Relaxed crystal structures

MgV4O9 (P4/n), relaxed in r2SCAN+U:
{"group": "P4/n", "origin": 2, "cell": {"a": 8.165, "c": 4.821}, "sites": [["Mg", "2c", 0.25, 0.25, 0.317], ["V", "8g", 0.0338, 0.6584, 0.1401], ["O", "2a", 0.25, 0.75, 0], ["O", "8g", 0.0138, 0.3164, 0.5376], ["O", "8g", 0.0472, 0.1455, 0.0426]]}

PbV4O9 (P4/n), relaxed in r2SCAN+U:
{"group": "P4/n", "origin": 2, "cell": {"a": 8.388, "c": 5.236}, "sites": [["Pb", "2c", 0.25, 0.25, 0.351], ["V", "8g", 0.0395, 0.6577, 0.1245], ["O", "2a", 0.25, 0.75, 0], ["O", "8g", -0.0145, 0.3301, 0.5719], ["O", "8g", 0.0418, 0.1431, 0.0229]]}

SnV4O9 (P4/n), relaxed in r2SCAN+U:
{"group": "P4/n", "origin": 2, "cell": {"a": 8.409, "c": 4.881}, "sites": [["Sn", "2c", 0.25, 0.25, 0.3214], ["V", "8g", 0.0423, 0.6562, 0.1361], ["O", "2a", 0.25, 0.75, 0], ["O", "8g", -0.0212, 0.3328, 0.538], ["O", "8g", 0.0444, 0.1447, 0.0178]]}

V4WO9 (P-1), relaxed in r2SCAN+U:
{"group": "P-1", "cell": {"a": 6.305, "b": 6.568, "c": 8.483, "alpha": 90.18, "beta": 90.48, "gamma": 90.85}, "sites": [["V", "2i", 0.0397, 0.3544, 0.3681], ["V", "2i", 0.133, 0.0536, 0.6396], ["V", "2i", 0.3681, 0.4458, 0.6393], ["V", "2i", 0.4505, 0.1339, 0.3689], ["W", "2i", 0.2482, 0.2539, 0.0017], ["O", "2i", 0.0701, 0.3577, 0.6034], ["O", "2i", 0.0731, 0.3782, 0.1339], ["O", "2i", 0.1164, 0.0778, 0.8707], ["O", "2i", 0.1485, 0.0598, 0.3956], ["O", "2i", 0.2488, 0.7502, 0.6397], ["O", "2i", 0.3586, 0.4244, 0.3947], ["O", "2i", 0.3776, 0.4288, 0.8712], ["O", "2i", 0.4287, 0.1292, 0.1274], ["O", "2i", 0.432, 0.1409, 0.6156]]}

BaV4O9 (P4/n), relaxed in r2SCAN+U:
{"group": "P4/n", "origin": 2, "cell": {"a": 8.326, "c": 5.947}, "sites": [["Ba", "2c", 0.25, 0.25, 0.3739], ["V", "8g", 0.0367, 0.6587, 0.1089], ["O", "2a", 0.25, 0.75, 0], ["O", "8g", -0.0118, 0.331, 0.6235], ["O", "8g", 0.0414, 0.1428, 0.0288]]}

NaV4O9 (Pc), relaxed in r2SCAN+U:
{"group": "Pc", "cell": {"a": 8.3, "b": 4.822, "c": 11.78, "beta": 134.62}, "sites": [["Na", "2a", 0, 0.1618, 0], ["V", "2a", 0.1814, 0.3642, 0.3964], ["V", "2a", 0.3686, 0.3646, 0.7797], ["V", "2a", 0.6113, 0.3862, 0.2073], ["V", "2a", 0.7925, 0.3586, 0.5827], ["O", "2a", 0.0894, 0.4872, 0.2006], ["O", "2a", 0.1642, 0.0386, 0.4106], ["O", "2a", 0.3108, 0.4825, 0.099], ["O", "2a", 0.3316, 0.0379, 0.7548], ["O", "2a", 0.4904, 0.4975, 0.4941], ["O", "2a", 0.6436, 0.0604, 0.2267], ["O", "2a", 0.6751, 0.4909, 0.8824], ["O", "2a", 0.8043, 0.0326, 0.567], ["O", "2a", 0.8778, 0.4815, 0.7797]]}

PdV4O9 (P4/n), relaxed in r2SCAN+U:
{"group": "P4/n", "origin": 2, "cell": {"a": 8.981, "c": 3.785}, "sites": [["Pd", "2a", 0.25, 0.75, 0], ["V", "8g", 0.45, 0.3502, 0.0808], ["O", "2c", 0.25, 0.25, 0.016], ["O", "8g", 0.3513, 0.5473, 0.0005], ["O", "8g", 0.4558, 0.347, 0.508]]}

CaV4O9 (P4/n), relaxed in r2SCAN+U:
{"group": "P4/n", "origin": 2, "cell": {"a": 8.302, "c": 5.012}, "sites": [["Ca", "2c", 0.25, 0.25, 0.3363], ["V", "8g", 0.0366, 0.6589, 0.1304], ["O", "2a", 0.25, 0.75, 0], ["O", "8g", 0.0005, 0.3225, 0.5558], ["O", "8g", 0.0435, 0.1431, 0.0338]]}

CdV4O9 (P4/n), relaxed in r2SCAN+U:
{"group": "P4/n", "origin": 2, "cell": {"a": 8.277, "c": 4.948}, "sites": [["Cd", "2c", 0.25, 0.25, 0.3396], ["V", "8g", 0.0361, 0.6588, 0.1338], ["O", "2a", 0.25, 0.75, 0], ["O", "8g", 0.0028, 0.3212, 0.5482], ["O", "8g", 0.0434, 0.1433, 0.0328]]}

KV4O9 (Pc), relaxed in r2SCAN+U:
{"group": "Pc", "cell": {"a": 8.304, "b": 5.709, "c": 11.781, "beta": 134.71}, "sites": [["K", "2a", 0, 0.1271, 0], ["V", "2a", 0.1896, 0.3861, 0.7828], ["V", "2a", 0.3787, 0.3799, 0.5887], ["V", "2a", 0.6119, 0.384, 0.3999], ["V", "2a", 0.805, 0.3982, 0.2107], ["O", "2a", 0.0924, 0.4991, 0.8863], ["O", "2a", 0.1751, 0.1094, 0.7665], ["O", "2a", 0.3133, 0.4884, 0.2053], ["O", "2a", 0.3566, 0.1033, 0.5822], ["O", "2a", 0.4989, 0.4986, 0.9976], ["O", "2a", 0.6395, 0.1073, 0.4105], ["O", "2a", 0.6847, 0.4875, 0.784], ["O", "2a", 0.8082, 0.1229, 0.224], ["O", "2a", 0.8861, 0.4807, 0.1014]]}
